Relaxed structures from a DFT study of an O vacancy in a stack of monoclinic HfO2(001) between TaN(001) electrodes

They can include metastable forms and reference structures, such as a clean host or a free molecule. Learned potentials proposed many of the starting structures, and made any amorphous part.

A periodic cell (Hf60N65O119Ta65), relaxed in r2SCAN:
309
Lattice="11.465 0 0 0.1213 11.555 0 -0.4724 -0.1275 27.6599" pbc="T T T"
N 3.851 3.538 0.047
Ta 5.307 8.23 0.006
N 7.372 9.007 0.018
Ta 2.662 10.205 0.029
Ta 6.741 11.2 0.008
Ta 11.368 0.108 0.071
Ta 8.807 2.328 0.061
Ta 1.744 3.266 0.118
Ta 5.976 3.795 0.126
Ta 7.626 6.776 0.06
Ta 0.987 7.427 0.143
Ta 9.714 9.325 0.118
N 9.288 11.527 0.11
N 8.102 4.423 0.187
Ta 10.243 4.689 0.154
N 0.971 5.239 0.166
N 3.101 7.935 0.24
Ta 3.184 5.74 0.257
Ta 6.197 1.687 1.995
Ta 5.811 6.421 2.047
Ta 9.951 7.342 2.05
Ta 0.308 9.737 2.035
N 11.41 0.493 2.129
Ta 10.7 2.676 2.073
Ta 4.633 10.744 2.061
N 6.933 11.113 2.15
Ta 2.165 0.694 2.176
N 8.401 2.054 2.202
N 1.47 3.02 2.215
Ta 3.611 3.718 2.243
N 5.998 3.996 2.245
N 10.359 4.979 2.237
N 7.961 6.604 2.183
N 5.16 8.541 2.18
Ta 7.413 8.829 2.207
N 2.501 9.978 2.171
Ta 9.245 0.082 2.253
N 4.115 1.461 2.34
Ta 1.155 5.294 2.327
N 3.892 5.832 2.278
N 0.599 7.545 2.313
Ta 2.775 7.691 2.286
N 9.527 9.516 2.318
Ta 8.219 4.21 2.362
N 0.472 9.725 4.25
N 4.677 10.522 4.245
Ta 11.139 0.416 4.308
N 6.346 1.807 4.314
N 10.906 2.594 4.335
Ta 10.131 4.548 4.309
N 8.069 5.013 4.317
Ta 7.795 7.023 4.318
N 10.003 7.331 4.32
N 7.486 9.258 4.272
Ta 2.574 10.378 4.308
N 1.932 1.008 4.369
Ta 8.564 2.207 4.422
Ta 1.72 3.279 4.371
N 3.94 3.543 4.381
Ta 6.207 3.935 4.37
N 0.667 5.163 4.377
Ta 3.375 5.799 4.407
N 5.613 6.247 4.365
N 3.029 8.052 4.409
Ta 5.373 8.415 4.373
Ta 9.764 9.608 4.427
Ta 6.714 11.22 4.444
N 8.827 0.064 4.461
Ta 0.786 7.334 4.478
Ta 4.208 1.209 4.551
Ta 8.181 4.308 6.307
N 10.349 4.742 6.426
N 8.03 6.698 6.449
Ta 7.281 8.816 6.363
Ta 0.215 10.054 6.443
N 2.499 10.127 6.447
N -0.044 0.672 6.491
Ta 3.572 3.87 6.521
N 5.99 4.052 6.537
Ta 1.063 5.193 6.484
Ta 10.159 6.919 6.511
Ta 2.701 7.824 6.516
N 0.58 7.997 6.513
N 5.029 8.5 6.503
N 9.524 9.353 6.535
Ta 4.692 10.662 6.497
N 7.062 11.024 6.533
Ta 2.23 0.843 6.567
Ta 6.263 1.591 6.615
N 4.145 1.878 6.636
N 8.375 2.199 6.64
Ta 10.592 2.59 6.586
N 1.442 3.038 6.551
N 3.802 6.019 6.56
Ta 5.829 6.361 6.638
Ta 9.084 0.061 6.686
N 8.172 4.458 8.508
Ta 0.605 7.237 8.53
Ta 11.122 0.518 8.611
Ta 4.311 0.914 8.623
Ta 10.235 4.977 8.559
Ta 3.03 5.868 8.56
Ta 7.732 6.623 8.643
N 9.906 7.179 8.641
Ta 5.448 8.382 8.581
N 7.421 8.869 8.574
Ta 9.598 9.478 8.628
N 0.137 9.809 8.626
Ta 2.113 10.386 8.555
N 4.791 10.395 8.593
Ta 6.978 11.115 8.645
N 1.99 1 8.739
N 3.897 3.887 8.668
Ta 6.047 4.246 8.651
N 2.65 8.144 8.74
Ta 8.461 1.977 8.754
N 10.508 2.743 8.799
Ta 1.995 3.138 8.77
N 0.968 5.081 8.8
N 6.285 1.786 8.89
N 5.472 6.251 8.93
N 9.011 -0.015 9.036
O 10.069 5.05 10.587
O 5.181 8.27 10.62
O 1.734 10.201 10.635
O 4.18 0.073 10.694
O -0.041 1.222 10.656
O 6.346 4.22 10.737
O 3.18 6.22 10.703
O 0.426 7.401 10.663
O 9.489 8.92 10.652
O 6.875 10.717 10.666
Hf 2.261 8.182 10.818
O 7.705 6.704 10.859
Hf 10.56 3.107 11.017
Hf 5.752 6.224 11.136
Hf 3.367 1.669 11.453
Hf 9.939 6.952 11.466
Hf 5.104 10.03 11.628
Hf 7.166 2.575 11.681
Hf 2.48 4.695 11.849
Hf 8.431 10.114 11.805
Hf 0.545 11.326 11.908
O 5.181 2.172 12.13
O 0.534 4.298 12.202
O 9.979 11.244 12.211
O 3.364 9.035 12.298
O 9.179 2.792 12.603
O 2.187 0.496 12.716
O 4.456 5.014 12.672
O 6.75 9.649 12.94
O 7.536 0.651 12.993
O 2.925 2.979 13.103
O 9.732 5.508 13.114
O 5.661 7.181 13.059
O 9.035 8.385 13.162
O 0.846 9.697 13.164
O 6.887 3.639 13.445
O -0.058 1.204 13.545
O 2.193 5.993 13.461
O 4.631 10.853 13.493
Hf 9.402 0.927 13.943
Hf 0.158 5.544 13.924
Hf 4.881 3.272 13.953
Hf 2.735 10.097 13.996
Hf 7.208 7.896 14.115
Hf 8.627 4.271 14.319
Hf 4.049 6.498 14.286
Hf 10.896 8.753 14.29
Hf 1.629 1.907 14.424
Hf 6.388 11.262 14.441
O 9.89 10.605 14.704
O 0.765 3.717 14.823
O 7.712 6.065 14.78
O 3.252 8.343 14.81
O 5.416 1.526 14.856
O 9.485 2.549 15.322
O 4.957 4.875 15.317
O 0.357 7.16 15.316
O 2.586 0.235 15.364
O 7.241 9.509 15.421
O 10.269 5.079 15.649
O 7.946 0.501 15.659
O 3.392 2.807 15.683
O 5.738 7.426 15.691
O 1.22 9.692 15.658
O 2.971 6.185 16.135
O 9.771 8.46 16.103
O 7.514 3.91 16.174
O 5.281 10.866 16.21
O 0.641 1.596 16.254
Hf 4.274 1.137 16.632
Hf 11.186 3.406 16.603
Hf 6.607 5.708 16.602
Hf 2.065 8.006 16.56
Hf 8.971 10.34 16.575
Hf 8 2.135 17.022
Hf 3.439 4.437 17.026
Hf 10.329 6.71 16.985
Hf 5.793 9.059 17.039
Hf 1.264 11.319 17.001
O 10.706 11.079 17.332
O 8.33 6.382 17.416
O 3.789 8.704 17.425
O 6.015 1.756 17.497
O 1.455 4.073 17.459
O 0.759 6.998 17.927
O 3.006 0.083 17.99
O 9.897 2.372 18
O 5.338 4.698 17.997
O 7.681 9.321 17.963
O 8.312 0.24 18.25
O 1.512 9.456 18.22
O 10.638 4.826 18.27
O 6.083 7.154 18.325
O 3.759 2.558 18.351
O 3.078 5.488 18.838
O 9.972 7.675 18.833
O 0.76 0.791 18.916
O 7.646 3.168 18.877
O 5.418 10.122 18.853
Hf 10.219 0.496 19.206
Hf 1.063 5.157 19.248
Hf 7.975 7.413 19.236
Hf 3.408 9.767 19.188
Hf 5.647 2.837 19.308
Hf 0.251 8.423 19.574
Hf 7.152 10.819 19.601
Hf 2.464 1.583 19.705
Hf 9.403 3.817 19.665
Hf 4.808 6.116 19.687
O 10.588 10.123 19.821
O 8.466 5.612 20.091
O 3.966 7.964 20.067
O 6.209 1.109 20.207
O 1.575 3.418 20.181
O 1.19 6.795 20.513
O 7.992 9.114 20.497
O 3.516 11.441 20.586
O 10.289 2.137 20.656
O 5.708 4.457 20.662
O 1.951 9.361 20.744
O 8.717 0.1 20.855
O 10.986 4.729 20.895
O 6.526 6.985 21.005
O 4.199 2.443 21.067
O 1.503 1.313 21.539
O 3.635 5.754 21.496
O 10.69 8.102 21.5
O 6.11 10.539 21.477
O 8.265 3.428 21.61
Hf 9.713 9.849 21.736
Hf 2.747 7.611 21.764
Hf 0.433 3.059 21.924
Hf 7.393 5.237 21.894
Hf 5.121 0.804 22.026
O 0.04 10.842 22.131
Hf 2.129 10.976 22.114
Hf 6.452 8.73 22.154
Hf 8.718 1.568 22.264
Hf 10.825 6.269 22.435
Hf 4.213 4.117 22.492
O 4.517 8.163 22.744
O 8.891 5.992 22.964
O 8.312 8.894 22.982
O 6.838 1.349 23.092
O 2.259 3.403 23.068
O 1.492 6.687 23.195
O 2.277 9.111 23.246
O 3.998 11.168 23.186
O 5.921 5.028 23.292
O 10.444 2.007 23.355
O -0.003 4.497 23.378
O 9.174 11.285 23.432
O 4.544 2.211 23.736
O 1.58 0.437 24.038
Hf -0.389 -0.061 24.071
O 6.152 9.456 24.081
O 10.802 7.09 24.309
O 3.589 5.065 24.371
Hf 4.1 9.372 24.398
O -0.306 9.631 24.495
Hf 1.592 5.021 24.559
Hf 7.962 10.1 24.647
Hf 2.728 1.878 24.712
Hf 1.054 8.267 24.715
Hf 6.13 1.832 25.229
Hf 5.318 5.778 25.333
Hf 10.2 2.736 25.532
O 1.254 3.132 25.545
Hf 9.226 6.697 25.47
O 8.228 2.238 25.57
O 7.228 6.406 25.576
O 4.586 7.763 25.56
O 6.78 11.391 25.634
O 5.728 3.779 25.734
O 9.864 4.74 25.693
O 8.918 8.812 25.727
O 2.423 9.526 25.676
O 10.679 0.676 25.815
O 1.464 6.557 25.896
N 0.016 9.393 27.413
N 6.103 1.643 27.478
N 5.024 5.852 27.518
N 4.316 10.408 27.501
N 1.578 0.726 27.644
Ta 3.815 1.174 27.612
N 10.565 2.512 27.591
N 9.482 6.852 27.565

A periodic cell (Hf60N65O119Ta65), relaxed in r2SCAN:
309
Lattice="11.465 0 0 0.1213 11.555 0 -0.4724 -0.1275 27.6599" pbc="T T T"
Ta 8.802 2.336 0.049
N 3.844 3.533 0.023
Ta 5.308 8.229 -0.001
N 7.373 8.997 0.01
Ta 2.731 10.214 0.02
Ta 11.323 0.091 0.066
Ta 1.739 3.291 0.101
Ta 5.96 3.79 0.119
Ta 10.232 4.698 0.145
Ta 7.623 6.766 0.055
Ta 0.985 7.454 0.143
Ta 9.677 9.3 0.12
N 9.258 11.526 0.091
N 8.091 4.425 0.177
N 0.956 5.253 0.161
Ta 3.188 5.751 0.243
N 3.107 7.946 0.229
Ta 6.19 1.682 1.982
Ta 5.8 6.414 2.042
Ta 0.275 9.735 2.039
Ta 4.625 10.726 2.028
N 11.396 0.492 2.108
Ta 10.691 2.677 2.055
Ta 9.938 7.331 2.051
N 6.927 11.107 2.141
Ta 9.221 0.076 2.232
Ta 2.166 0.692 2.166
N 8.392 2.052 2.186
N 1.461 3.033 2.201
Ta 3.609 3.725 2.22
N 5.98 3.997 2.243
N 10.345 4.978 2.222
N 7.95 6.595 2.179
N 5.146 8.536 2.178
Ta 7.402 8.82 2.204
N 2.473 9.994 2.17
N 4.111 1.451 2.315
Ta 1.153 5.3 2.312
N 3.877 5.841 2.275
N 0.586 7.544 2.304
Ta 2.768 7.702 2.271
N 9.499 9.506 2.315
Ta 8.197 4.207 2.352
N 4.664 10.52 4.216
Ta 11.116 0.415 4.267
N 1.916 1.018 4.319
N 6.333 1.799 4.29
N 10.869 2.579 4.312
Ta 10.11 4.535 4.289
N 8.057 5.007 4.312
N 0.638 5.151 4.342
Ta 7.775 7.013 4.314
N 9.985 7.324 4.309
N 7.468 9.245 4.271
N 0.458 9.742 4.259
Ta 2.57 10.37 4.325
N 8.825 0.057 4.45
Ta 8.539 2.2 4.398
Ta 1.726 3.283 4.36
N 3.937 3.543 4.364
Ta 6.18 3.94 4.378
Ta 3.355 5.776 4.398
N 5.604 6.231 4.368
N 3.005 8.037 4.411
Ta 5.352 8.4 4.373
Ta 9.745 9.6 4.407
Ta 4.201 1.217 4.509
Ta 0.78 7.321 4.453
Ta 6.7 11.203 4.463
Ta 8.177 4.285 6.298
N 10.323 4.747 6.411
Ta 0.997 5.22 6.438
N 7.999 6.683 6.449
Ta 7.249 8.797 6.362
Ta 0.191 10.043 6.445
N -0.036 0.647 6.451
Ta 2.254 0.805 6.477
N 1.384 3.046 6.501
N 3.782 5.947 6.53
Ta 10.137 6.951 6.506
Ta 2.719 7.794 6.536
N 0.596 7.997 6.456
N 4.995 8.443 6.511
N 9.504 9.321 6.518
N 2.489 10.123 6.461
Ta 4.716 10.623 6.487
N 7.079 11.017 6.547
Ta 6.256 1.576 6.578
N 4.142 1.887 6.606
N 8.387 2.166 6.607
Ta 10.628 2.581 6.567
Ta 3.497 3.824 6.58
N 5.985 4.013 6.552
Ta 9.089 0.037 6.676
Ta 5.802 6.315 6.651
Ta 4.297 0.912 8.529
N 8.196 4.432 8.496
Ta 10.293 5.026 8.538
Ta 2.926 5.835 8.504
Ta 0.573 7.349 8.51
Ta 11.117 0.508 8.583
N 2.017 0.899 8.616
Ta 5.407 8.321 8.591
N 7.391 8.848 8.571
Ta 9.56 9.426 8.621
N 0.1 9.732 8.627
Ta 2.051 10.318 8.555
N 4.851 10.386 8.581
Ta 6.989 11.117 8.636
Ta 8.505 1.973 8.732
Ta 1.715 3.097 8.74
Ta 6.181 4.216 8.654
Ta 7.691 6.63 8.66
N 9.866 7.168 8.651
N 6.317 1.793 8.817
N 10.676 2.769 8.763
N 0.932 5.157 8.763
N 2.7 8.185 8.774
N 5.432 6.156 8.948
N 9.021 -0.039 9.019
N 2.574 3.077 10.514
O 4.193 0.09 10.646
O -0.006 1.251 10.65
O 10.086 5.051 10.577
O 0.409 7.44 10.65
O 5.163 8.239 10.632
O 1.713 10.192 10.626
O 6.33 4.166 10.732
O 3.123 6.179 10.69
O 9.454 8.91 10.656
O 6.891 10.719 10.664
Hf 2.279 8.146 10.835
O 7.694 6.669 10.856
Hf 10.556 3.118 11.038
Hf 5.744 6.188 11.138
Hf 9.954 6.956 11.471
Hf 3.448 1.613 11.594
Hf 5.111 10.034 11.595
Hf 7.216 2.571 11.734
Hf 8.437 10.123 11.822
Hf 2.526 4.645 11.88
Hf 0.552 11.335 11.898
O 5.271 2.146 12.22
O 0.545 4.285 12.228
O 9.997 11.249 12.211
O 3.368 9.062 12.295
O 9.208 2.796 12.629
O 4.489 5.007 12.688
O 2.182 0.476 12.763
O 6.74 9.651 12.936
O 7.57 0.65 13.002
O 9.752 5.514 13.118
O 5.671 7.175 13.068
O 2.996 2.955 13.222
O 9.043 8.396 13.171
O 0.858 9.715 13.177
O 4.641 10.916 13.446
O 6.932 3.673 13.46
O 2.213 6.015 13.482
O -0.045 1.219 13.557
Hf 0.189 5.554 13.925
Hf 9.429 0.93 13.965
Hf 4.933 3.284 14.013
Hf 2.745 10.116 14
Hf 7.213 7.901 14.118
Hf 8.662 4.294 14.347
Hf 4.056 6.509 14.296
Hf 10.913 8.76 14.293
Hf 6.394 11.268 14.44
Hf 1.635 1.914 14.461
O 9.911 10.61 14.711
O 7.739 6.082 14.802
O 3.278 8.361 14.817
O 5.458 1.537 14.901
O 0.789 3.73 14.851
O 9.505 2.558 15.342
O 4.978 4.897 15.343
O 0.374 7.173 15.324
O 2.605 0.245 15.387
O 7.256 9.524 15.417
O 7.964 0.508 15.667
O 3.43 2.812 15.747
O 10.291 5.091 15.661
O 5.76 7.439 15.703
O 1.239 9.704 15.665
O 9.785 8.469 16.109
O 7.524 3.917 16.188
O 2.988 6.197 16.151
O 5.278 10.86 16.194
O 0.653 1.606 16.282
Hf 11.202 3.42 16.625
Hf 6.625 5.721 16.619
Hf 2.084 8.016 16.566
Hf 8.986 10.347 16.582
Hf 4.295 1.141 16.663
Hf 8.016 2.141 17.035
Hf 10.347 6.725 16.993
Hf 5.807 9.069 17.042
Hf 1.281 11.322 17.017
Hf 3.457 4.451 17.051
O 10.721 11.085 17.339
O 8.351 6.384 17.433
O 3.806 8.709 17.439
O 6.037 1.749 17.527
O 1.474 4.082 17.481
O 0.775 7.009 17.934
O 3.021 0.09 18.009
O 9.912 2.382 18.015
O 5.357 4.708 18.017
O 7.694 9.33 17.964
O 1.53 9.465 18.228
O 8.329 0.247 18.258
O 10.654 4.836 18.282
O 6.102 7.163 18.336
O 3.782 2.563 18.382
O 9.988 7.689 18.838
O 0.775 0.795 18.931
O 7.663 3.181 18.888
O 3.094 5.498 18.858
O 5.433 10.143 18.852
Hf 10.234 0.503 19.215
Hf 7.994 7.421 19.246
Hf 3.426 9.774 19.197
Hf 5.664 2.845 19.327
Hf 1.079 5.166 19.262
Hf 0.268 8.431 19.58
Hf 7.166 10.829 19.607
Hf 2.479 1.591 19.721
Hf 9.418 3.827 19.677
Hf 4.827 6.126 19.701
O 10.604 10.13 19.828
O 8.489 5.626 20.112
O 3.989 7.976 20.079
O 6.231 1.119 20.226
O 1.588 3.424 20.193
O 1.21 6.809 20.515
O 8.005 9.123 20.5
O 3.534 11.449 20.599
O 10.302 2.146 20.665
O 5.723 4.464 20.678
O 1.966 9.37 20.748
O 8.733 0.107 20.859
O 11.004 4.74 20.905
O 6.541 6.99 21.015
O 4.212 2.45 21.079
O 3.649 5.763 21.505
O 10.7 8.104 21.505
O 6.121 10.544 21.481
O 1.516 1.319 21.553
O 8.282 3.438 21.623
Hf 9.726 9.855 21.74
Hf 2.76 7.618 21.77
Hf 0.444 3.066 21.934
Hf 7.404 5.244 21.908
Hf 5.13 0.809 22.034
O 0.054 10.845 22.138
Hf 2.142 10.98 22.122
Hf 6.462 8.736 22.16
Hf 8.73 1.573 22.268
Hf 10.828 6.275 22.445
Hf 4.221 4.122 22.498
O 4.529 8.17 22.75
O 8.895 6.003 22.991
O 8.326 8.901 22.982
O 6.848 1.358 23.093
O 2.264 3.416 23.07
O 1.498 6.689 23.196
O 2.288 9.114 23.247
O 4.009 11.172 23.196
O 5.928 5.034 23.299
O 10.458 2.008 23.357
O -0.005 4.5 23.389
O 9.188 11.29 23.431
O 4.548 2.215 23.737
O 1.591 0.438 24.049
Hf -0.377 -0.061 24.079
O 6.167 9.452 24.086
O 10.814 7.094 24.317
O 3.592 5.069 24.372
Hf 4.114 9.379 24.404
O -0.296 9.632 24.504
Hf 1.597 5.026 24.562
Hf 7.974 10.109 24.646
Hf 2.735 1.881 24.719
Hf 1.067 8.269 24.715
Hf 6.139 1.841 25.22
Hf 5.318 5.781 25.33
Hf 10.207 2.746 25.517
O 1.245 3.133 25.539
Hf 9.222 6.703 25.457
O 8.232 2.25 25.556
O 7.226 6.41 25.572
O 4.588 7.763 25.559
O 6.784 11.402 25.616
O 5.725 3.784 25.728
O 9.857 4.747 25.687
O 8.921 8.811 25.722
O 2.434 9.529 25.668
O 10.659 0.678 25.814
O 1.479 6.564 25.9
N 0.03 9.417 27.435
N 4.355 10.418 27.444
N 6.096 1.645 27.464
N 5.016 5.855 27.514
N 1.563 0.701 27.644
Ta 3.807 1.162 27.599
N 10.559 2.532 27.573
N 9.473 6.855 27.558
Ta 6.29 11.075 27.657

A periodic cell (Hf60N65O119Ta65), relaxed in r2SCAN:
309
Lattice="11.465 0 0 0.1213 11.555 0 -0.4724 -0.1275 27.6599" pbc="T T T"
N 2.058 0.863 0
Ta 5.3 8.252 0.009
N 7.372 9.036 0.014
Ta 2.666 10.241 0.019
Ta 6.746 11.203 0.013
N 9.17 0.002 0.118
Ta 11.372 0.143 0.079
Ta 8.805 2.333 0.07
Ta 1.745 3.293 0.121
N 3.857 3.555 0.058
Ta 6.011 3.811 0.132
Ta 7.628 6.814 0.063
Ta 1.004 7.439 0.147
Ta 9.734 9.362 0.114
N 8.109 4.443 0.181
Ta 10.24 4.711 0.16
N 0.975 5.259 0.162
N 3.103 7.943 0.242
Ta 3.194 5.748 0.258
Ta 6.202 1.723 1.998
Ta 9.952 7.379 2.049
Ta 0.311 9.771 2.037
N 11.416 0.536 2.145
Ta 10.707 2.713 2.073
Ta 5.814 6.452 2.051
Ta 4.649 10.784 2.062
Ta 2.162 0.725 2.207
N 8.413 2.075 2.208
N 1.472 3.055 2.222
N 10.365 5.018 2.238
N 7.966 6.635 2.187
N 5.161 8.573 2.193
Ta 7.415 8.86 2.205
N 2.512 10.015 2.156
N 6.94 11.144 2.156
Ta 9.266 0.103 2.265
Ta 3.62 3.743 2.253
N 5.998 4.033 2.253
Ta 1.162 5.332 2.323
N 3.893 5.864 2.283
N 0.606 7.585 2.301
Ta 2.791 7.73 2.292
N 9.527 9.542 2.32
N 4.117 1.492 2.368
Ta 8.224 4.239 2.36
N 0.487 9.75 4.245
Ta 11.167 0.444 4.334
N 6.35 1.836 4.304
Ta 10.134 4.578 4.303
N 8.072 5.045 4.324
Ta 7.789 7.056 4.324
N 10.014 7.374 4.32
N 7.498 9.285 4.274
Ta 2.582 10.414 4.304
N 4.687 10.571 4.26
N 1.949 1.057 4.424
Ta 8.577 2.237 4.411
N 10.883 2.623 4.359
Ta 1.738 3.333 4.371
N 3.951 3.593 4.387
Ta 6.216 3.959 4.371
N 0.661 5.212 4.369
Ta 3.39 5.845 4.419
N 5.624 6.295 4.372
N 3.039 8.102 4.422
Ta 5.372 8.465 4.392
Ta 9.782 9.642 4.435
N 8.847 0.097 4.47
Ta 0.805 7.386 4.458
Ta 6.732 11.248 4.458
Ta 4.212 1.235 4.574
Ta 8.199 4.32 6.309
N 10.35 4.851 6.41
N 8.038 6.733 6.447
Ta 7.291 8.86 6.372
Ta 0.223 10.092 6.435
N -0.041 0.748 6.54
N 1.448 3.116 6.54
Ta 3.595 3.919 6.522
N 5.999 4.102 6.528
Ta 1.061 5.286 6.46
Ta 10.172 6.996 6.495
Ta 2.722 7.864 6.537
N 0.609 8.049 6.492
N 5.025 8.544 6.534
N 9.527 9.37 6.545
N 2.502 10.181 6.457
Ta 4.692 10.702 6.523
Ta 2.257 0.891 6.633
Ta 6.297 1.631 6.596
N 4.169 1.943 6.635
N 8.418 2.213 6.617
Ta 10.62 2.692 6.63
N 3.815 6.059 6.573
Ta 5.839 6.418 6.646
N 7.084 11.066 6.551
Ta 9.11 0.089 6.698
N 8.159 4.475 8.526
Ta 0.603 7.313 8.519
Ta 11.203 0.498 8.612
Ta 4.393 1.001 8.612
Ta 6.04 4.298 8.64
Ta 10.179 4.97 8.565
Ta 3.066 5.91 8.595
Ta 7.746 6.672 8.642
N 9.918 7.18 8.627
Ta 5.473 8.457 8.608
N 7.444 8.913 8.592
Ta 9.603 9.527 8.646
N 0.15 9.802 8.62
Ta 2.121 10.452 8.586
Ta 8.507 2.017 8.75
Ta 1.861 3.408 8.676
N 3.902 3.88 8.68
N 4.836 10.485 8.657
Ta 7.048 11.165 8.666
N 2.173 1.172 8.839
N 6.346 1.833 8.847
N 0.931 5.25 8.787
N 2.649 8.19 8.754
N 10.667 2.755 8.862
N 5.462 6.317 8.916
N 9.095 0.04 9.039
O 10.083 5.062 10.598
O 5.213 8.365 10.632
O 4.098 0.329 10.719
O 6.329 4.292 10.726
O 3.202 6.244 10.724
O 0.414 7.448 10.678
O 9.495 8.975 10.675
O 1.725 10.275 10.656
O 6.87 10.787 10.678
O 0.345 1.265 10.829
O 7.708 6.743 10.846
Hf 2.258 8.2 10.83
Hf 2.494 1.438 11.024
Hf 10.591 3.141 11.03
Hf 5.752 6.289 11.11
Hf 9.939 6.983 11.494
Hf 5.04 10.196 11.583
Hf 7.168 2.675 11.668
Hf 2.508 4.608 11.817
Hf 8.362 10.13 11.851
Hf 0.411 11.168 12.039
O 9.9 11.338 12.122
O 5.395 2.084 12.176
O 0.538 4.272 12.196
O 3.379 9.092 12.255
O 9.208 2.761 12.637
O 4.401 4.908 12.687
O 2.095 0.312 12.806
O 2.844 2.765 12.816
O 6.665 9.593 12.911
O 7.563 0.503 13.053
O 9.74 5.484 13.108
O 5.63 7.088 13.051
O 0.835 9.52 13.137
O 9.003 8.347 13.155
O 6.901 3.688 13.449
O 2.177 5.941 13.415
O 4.618 10.857 13.505
O -0.082 1.067 13.624
Hf 4.882 3.12 13.783
Hf 0.172 5.486 13.915
Hf 9.374 0.906 13.979
Hf 2.74 10.06 13.997
Hf 7.163 7.858 14.097
Hf 8.641 4.251 14.329
Hf 4.034 6.392 14.287
Hf 10.862 8.664 14.307
Hf 1.663 1.823 14.398
Hf 6.379 11.216 14.45
O 9.871 10.533 14.657
O 0.755 3.635 14.774
O 7.73 6.054 14.787
O 3.241 8.266 14.772
O 5.452 1.487 14.899
O 9.48 2.513 15.342
O 4.951 4.794 15.319
O 0.359 7.102 15.317
O 2.61 0.172 15.392
O 7.236 9.463 15.409
O 3.349 2.741 15.584
O 10.29 5.029 15.646
O 1.218 9.653 15.639
O 7.962 0.455 15.685
O 5.724 7.382 15.679
O 2.949 6.123 16.118
O 9.769 8.406 16.117
O 7.533 3.88 16.183
O 5.28 10.822 16.233
O 0.663 1.547 16.251
Hf 2.069 7.959 16.533
Hf 4.277 1.101 16.611
Hf 11.205 3.345 16.585
Hf 6.599 5.658 16.581
Hf 8.976 10.291 16.568
Hf 8.002 2.101 17.029
Hf 3.461 4.37 16.977
Hf 10.328 6.65 16.993
Hf 5.793 9.01 17.035
Hf 1.272 11.272 16.999
O 10.706 11.039 17.319
O 1.465 4.036 17.428
O 8.329 6.331 17.424
O 3.785 8.664 17.411
O 6.02 1.715 17.511
O 0.762 6.961 17.918
O 3.011 0.045 18.001
O 9.906 2.334 18.002
O 5.347 4.651 17.994
O 7.685 9.282 17.955
O 1.512 9.416 18.21
O 8.318 0.199 18.257
O 3.754 2.525 18.311
O 10.651 4.784 18.268
O 6.08 7.117 18.315
O 3.091 5.446 18.803
O 9.975 7.635 18.836
O 0.762 0.753 18.913
O 7.653 3.132 18.888
O 5.423 10.068 18.86
Hf 10.221 0.462 19.2
Hf 1.086 5.125 19.222
Hf 7.976 7.377 19.227
Hf 3.409 9.734 19.176
Hf 5.649 2.806 19.296
Hf 0.255 8.385 19.563
Hf 7.152 10.786 19.596
Hf 2.468 1.547 19.689
Hf 9.415 3.787 19.661
Hf 4.806 6.079 19.669
O 10.596 10.09 19.82
O 8.479 5.582 20.096
O 3.963 7.925 20.056
O 6.214 1.078 20.208
O 1.578 3.384 20.167
O 1.202 6.763 20.498
O 7.997 9.084 20.494
O 3.522 11.412 20.586
O 10.295 2.108 20.658
O 5.712 4.428 20.665
O 1.955 9.336 20.739
O 8.724 0.069 20.857
O 10.995 4.701 20.899
O 6.533 6.959 20.996
O 4.201 2.417 21.052
O 1.506 1.287 21.529
O 3.631 5.724 21.483
O 10.699 8.072 21.501
O 6.114 10.512 21.479
O 8.273 3.404 21.618
Hf 9.72 9.821 21.731
Hf 2.751 7.584 21.75
Hf 0.439 3.036 21.915
Hf 7.401 5.214 21.888
Hf 5.127 0.78 22.018
Hf 6.461 8.702 22.147
O 0.043 10.814 22.141
Hf 2.131 10.954 22.107
Hf 8.724 1.542 22.258
Hf 10.826 6.24 22.433
Hf 4.228 4.098 22.48
O 4.522 8.136 22.739
O 8.893 5.975 22.973
O 8.316 8.875 22.984
O 6.843 1.325 23.093
O 2.267 3.384 23.066
O 1.492 6.663 23.185
O 2.283 9.087 23.241
O 3.997 11.154 23.187
O 5.927 5.019 23.29
O 10.445 1.991 23.357
O -0.001 4.468 23.389
O 9.182 11.266 23.438
O 4.555 2.201 23.73
O 1.582 0.429 24.035
Hf -0.385 -0.079 24.079
O 6.15 9.443 24.073
O 10.811 7.079 24.31
O 3.599 5.056 24.361
Hf 4.104 9.356 24.385
Hf 1.604 5.011 24.55
O -0.287 9.621 24.526
Hf 7.953 10.096 24.639
Hf 2.733 1.871 24.697
Hf 1.066 8.25 24.711
Hf 6.135 1.833 25.225
Hf 5.321 5.776 25.326
Hf 10.207 2.747 25.511
Hf 9.226 6.709 25.464
O 8.237 2.247 25.576
O 1.27 3.128 25.552
O 7.226 6.424 25.579
O 4.587 7.761 25.566
O 6.777 11.391 25.635
O 5.731 3.783 25.733
O 9.859 4.747 25.7
O 8.924 8.826 25.728
O 2.431 9.525 25.677
O 10.695 0.695 25.814
O 1.493 6.548 25.893
N 0.029 9.42 27.426
N 6.105 1.647 27.476
N 5.036 5.869 27.522
N 4.318 10.428 27.503
Ta 3.814 1.197 27.626
N 10.56 2.54 27.58
N 9.488 6.874 27.563
